Relaxed structures: Mg2Al2Se3Te2

One point defect at a time was put into Mg2Al2Se3Te2: Mg-on-Al antisite; Te vacancy; Xe interstitial. The perfect cell has 63 atoms. Its lattice was held, and the atoms relaxed.

Mg2Al2Se3Te2 (P-3m1), relaxed in LDA (CP2K):
{"group": "P-3m1", "cell": {"a": 4.019, "c": 16.364}, "sites": [["Al", "2d", "1/3", "2/3", 0.3169], ["Mg", "2d", "1/3", "2/3", 0.9042], ["Se", "1a", 0, 0, 0], ["Se", "2d", "1/3", "2/3", 0.1767], ["Te", "2d", "1/3", "2/3", 0.6062]]}

A neutral Mg-on-Al antisite in Mg2Al2Se3Te2 (P-3m1), 63-atom cell, relaxed in r2SCAN+D3(BJ) (our DFT code):
{"group": "P3", "cell": {"a": 10.662, "c": 16.542}, "sites": [["Al", "1b", "1/3", "2/3", 0.6851], ["Al", "3d", 0.0478, 0.8096, 0.6843], ["Al", "3d", 0.1436, 0.4264, 0.3162], ["Al", "3d", 0.4263, 0.2888, 0.316], ["Al", "3d", 0.4768, 0.0955, 0.6847], ["Mg", "1a", 0, 0, 0.3166], ["Mg", "1a", 0, 0, 0.9044], ["Mg", "1b", "1/3", "2/3", 0.0956], ["Mg", "3d", 0.047, 0.8123, 0.0947], ["Mg", "3d", 0.1423, 0.4289, 0.9051], ["Mg", "3d", 0.4284, 0.2853, 0.9049], ["Mg", "3d", 0.476, 0.0951, 0.0955], ["Se", "1a", 0, 0, 0.1699], ["Se", "1b", "1/3", "2/3", 0.8239], ["Se", "1c", "2/3", "1/3", 0.0002], ["Se", "3d", 0.0481, 0.8095, 0.8232], ["Se", "3d", 0.0955, 0.6199, 0.9999], ["Se", "3d", 0.1428, 0.4278, 0.1765], ["Se", "3d", 0.2414, 0.0485, 0.9976], ["Se", "3d", 0.428, 0.2862, 0.1764], ["Se", "3d", 0.4772, 0.0955, 0.8234], ["Te", "1a", 0, 0, 0.6085], ["Te", "1b", "1/3", "2/3", 0.3894], ["Te", "3d", 0.0501, 0.8015, 0.3962], ["Te", "3d", 0.1427, 0.4292, 0.609], ["Te", "3d", 0.4286, 0.2854, 0.6087], ["Te", "3d", 0.474, 0.0972, 0.3897]]}

A neutral Mg-on-Al antisite in Mg2Al2Se3Te2 (P-3m1), 63-atom cell, relaxed in rVV10 (our DFT code):
{"group": "P3", "cell": {"a": 10.841, "c": 16.624}, "sites": [["Al", "1a", 0, 0, 0.6825], ["Al", "3d", 0.0502, 0.8101, 0.3189], ["Al", "3d", 0.143, 0.4284, 0.6815], ["Al", "3d", 0.4288, 0.2852, 0.682], ["Al", "3d", 0.4711, 0.0932, 0.3188], ["Mg", "1a", 0, 0, 0.0973], ["Mg", "1b", "1/3", "2/3", 0.3193], ["Mg", "1b", "1/3", "2/3", 0.9026], ["Mg", "3d", 0.0467, 0.8088, 0.9036], ["Mg", "3d", 0.1457, 0.432, 0.0969], ["Mg", "3d", 0.4285, 0.2857, 0.0972], ["Mg", "3d", 0.4765, 0.0948, 0.9034], ["Se", "1a", 0, 0, 0.8231], ["Se", "1b", "1/3", "2/3", 0.1711], ["Se", "1c", "2/3", "1/3", 0.0002], ["Se", "3d", 0.0481, 0.8094, 0.1774], ["Se", "3d", 0.0915, 0.6181, 0.9974], ["Se", "3d", 0.1429, 0.4281, 0.8221], ["Se", "3d", 0.2378, 0.0464, 0], ["Se", "3d", 0.4288, 0.2848, 0.8225], ["Se", "3d", 0.4752, 0.0948, 0.1774], ["Te", "1a", 0, 0, 0.3928], ["Te", "1b", "1/3", "2/3", 0.6048], ["Te", "3d", 0.0467, 0.8093, 0.6055], ["Te", "3d", 0.1351, 0.4183, 0.3991], ["Te", "3d", 0.4306, 0.2898, 0.3932], ["Te", "3d", 0.4768, 0.0953, 0.6052]]}

A neutral Te vacancy in Mg2Al2Se3Te2 (P-3m1), 63-atom cell, relaxed in r2SCAN+D3(BJ) (our DFT code):
{"group": "P3", "cell": {"a": 10.662, "c": 16.542}, "sites": [["Al", "1a", 0, 0, 0.3128], ["Al", "1b", "1/3", "2/3", 0.685], ["Al", "3d", 0.0377, 0.8406, 0.6866], ["Al", "3d", 0.1428, 0.4291, 0.3145], ["Al", "3d", 0.4287, 0.2855, 0.3148], ["Al", "3d", 0.4814, 0.0898, 0.6843], ["Mg", "1a", 0, 0, 0.909], ["Mg", "1b", "1/3", "2/3", 0.0934], ["Mg", "3d", 0.0481, 0.8086, 0.0942], ["Mg", "3d", 0.1412, 0.4285, 0.9049], ["Mg", "3d", 0.4277, 0.2824, 0.905], ["Mg", "3d", 0.4768, 0.0955, 0.0943], ["Se", "1a", 0, 0, 0.1743], ["Se", "1b", "1/3", "2/3", 0.8238], ["Se", "1c", "2/3", "1/3", 0.9998], ["Se", "3d", 0.047, 0.8128, 0.8241], ["Se", "3d", 0.0955, 0.6213, 0.999], ["Se", "3d", 0.1429, 0.4293, 0.1758], ["Se", "3d", 0.2404, 0.0479, 0.0005], ["Se", "3d", 0.4285, 0.2856, 0.1761], ["Se", "3d", 0.4797, 0.0944, 0.8233], ["Te", "1b", "1/3", "2/3", 0.3911], ["Te", "3d", 0.0477, 0.8106, 0.3899], ["Te", "3d", 0.1437, 0.4173, 0.6117], ["Te", "3d", 0.4149, 0.2719, 0.6116], ["Te", "3d", 0.4765, 0.0951, 0.3909]]}

A neutral Te vacancy in Mg2Al2Se3Te2 (P-3m1), 63-atom cell, relaxed in rVV10 (our DFT code):
{"group": "P3", "cell": {"a": 10.841, "c": 16.624}, "sites": [["Al", "1a", 0, 0, 0.6824], ["Al", "1b", "1/3", "2/3", 0.3153], ["Al", "3d", 0.0469, 0.8094, 0.3174], ["Al", "3d", 0.1734, 0.4687, 0.6835], ["Al", "3d", 0.4234, 0.2753, 0.6813], ["Al", "3d", 0.4766, 0.0954, 0.3177], ["Mg", "1a", 0, 0, 0.0948], ["Mg", "1b", "1/3", "2/3", 0.9075], ["Mg", "3d", 0.0459, 0.8077, 0.9034], ["Mg", "3d", 0.1417, 0.4269, 0.0956], ["Mg", "3d", 0.4291, 0.2858, 0.0959], ["Mg", "3d", 0.4791, 0.0944, 0.9034], ["Se", "1a", 0, 0, 0.8229], ["Se", "1b", "1/3", "2/3", 0.175], ["Se", "1c", "2/3", "1/3", 0.9999], ["Se", "3d", 0.047, 0.8095, 0.177], ["Se", "3d", 0.0926, 0.6187, 0.0005], ["Se", "3d", 0.1461, 0.4324, 0.823], ["Se", "3d", 0.2378, 0.0447, 0.9989], ["Se", "3d", 0.4277, 0.2811, 0.8221], ["Se", "3d", 0.4761, 0.0952, 0.1773], ["Te", "1a", 0, 0, 0.3949], ["Te", "3d", 0.0589, 0.8102, 0.6077], ["Te", "3d", 0.1443, 0.43, 0.3935], ["Te", "3d", 0.4284, 0.2851, 0.3947], ["Te", "3d", 0.4765, 0.0822, 0.6074]]}

A neutral Te vacancy in Mg2Al2Se3Te2 (P-3m1), 63-atom cell, relaxed in LDA (CP2K):
{"group": "P3", "cell": {"a": 10.632, "c": 16.364}, "sites": [["Al", "1a", 0, 0, 0.3152], ["Al", "1c", "2/3", "1/3", 0.6825], ["Al", "3d", 0.0901, 0.6087, 0.6814], ["Al", "3d", 0.1433, 0.4288, 0.3178], ["Al", "3d", 0.1978, 0.038, 0.6839], ["Al", "3d", 0.4294, 0.2866, 0.3171], ["Mg", "1a", 0, 0, 0.9074], ["Mg", "1c", "2/3", "1/3", 0.094], ["Mg", "3d", 0.0957, 0.6188, 0.0968], ["Mg", "3d", 0.1457, 0.4278, 0.9031], ["Mg", "3d", 0.2392, 0.0478, 0.0952], ["Mg", "3d", 0.4286, 0.288, 0.903], ["Se", "1a", 0, 0, 0.175], ["Se", "1b", "1/3", "2/3", 0], ["Se", "1c", "2/3", "1/3", 0.8228], ["Se", "3d", 0.048, 0.8072, 0.0005], ["Se", "3d", 0.0948, 0.6147, 0.822], ["Se", "3d", 0.1427, 0.4282, 0.1775], ["Se", "3d", 0.2343, 0.0471, 0.823], ["Se", "3d", 0.4294, 0.2861, 0.1768], ["Se", "3d", 0.4737, 0.0954, 0.9987], ["Te", "1c", "2/3", "1/3", 0.3948], ["Te", "3d", 0.0949, 0.6186, 0.3947], ["Te", "3d", 0.143, 0.4153, 0.6078], ["Te", "3d", 0.2371, 0.0479, 0.3932], ["Te", "3d", 0.4178, 0.2741, 0.6081]]}

A neutral Xe interstitial in Mg2Al2Se3Te2 (P-3m1), 63-atom cell, relaxed in r2SCAN+D3(BJ) (our DFT code):
{"group": "P-3", "cell": {"a": 10.662, "c": 16.542}, "sites": [["Al", "2d", "1/3", "2/3", 0.3151], ["Al", "6g", 0.0494, 0.809, 0.3087], ["Al", "6g", 0.0952, 0.6025, 0.6956], ["Mg", "2d", "1/3", "2/3", 0.9119], ["Mg", "6g", 0.047, 0.8085, 0.9076], ["Mg", "6g", 0.099, 0.6226, 0.0922], ["Se", "1a", 0, 0, 0], ["Se", "2d", "1/3", "2/3", 0.177], ["Se", "6g", 0.0466, 0.809, 0.171], ["Se", "6g", 0.0954, 0.6126, 0.8326], ["Se", "6g", 0.1446, 0.428, 0.0017], ["Te", "2d", "1/3", "2/3", 0.615], ["Te", "6g", 0.0522, 0.7955, 0.6275], ["Te", "6g", 0.095, 0.6225, 0.3895], ["Xe", "1b", 0, 0, 0.5]]}

A neutral Xe interstitial in Mg2Al2Se3Te2 (P-3m1), 63-atom cell, relaxed in rVV10 (our DFT code):
{"group": "P-3", "cell": {"a": 10.841, "c": 16.624}, "sites": [["Al", "2d", "1/3", "2/3", 0.6811], ["Al", "6g", 0.0494, 0.8089, 0.6885], ["Al", "6g", 0.0949, 0.6016, 0.3066], ["Mg", "2d", "1/3", "2/3", 0.0891], ["Mg", "6g", 0.0466, 0.8082, 0.0938], ["Mg", "6g", 0.1002, 0.6235, 0.906], ["Se", "1a", 0, 0, 0], ["Se", "2d", "1/3", "2/3", 0.821], ["Se", "6g", 0.0463, 0.809, 0.8278], ["Se", "6g", 0.0949, 0.6117, 0.168], ["Se", "6g", 0.1459, 0.428, 0.998], ["Te", "2d", "1/3", "2/3", 0.388], ["Te", "6g", 0.0524, 0.794, 0.3758], ["Te", "6g", 0.0946, 0.6226, 0.6066], ["Xe", "1b", 0, 0, 0.5]]}
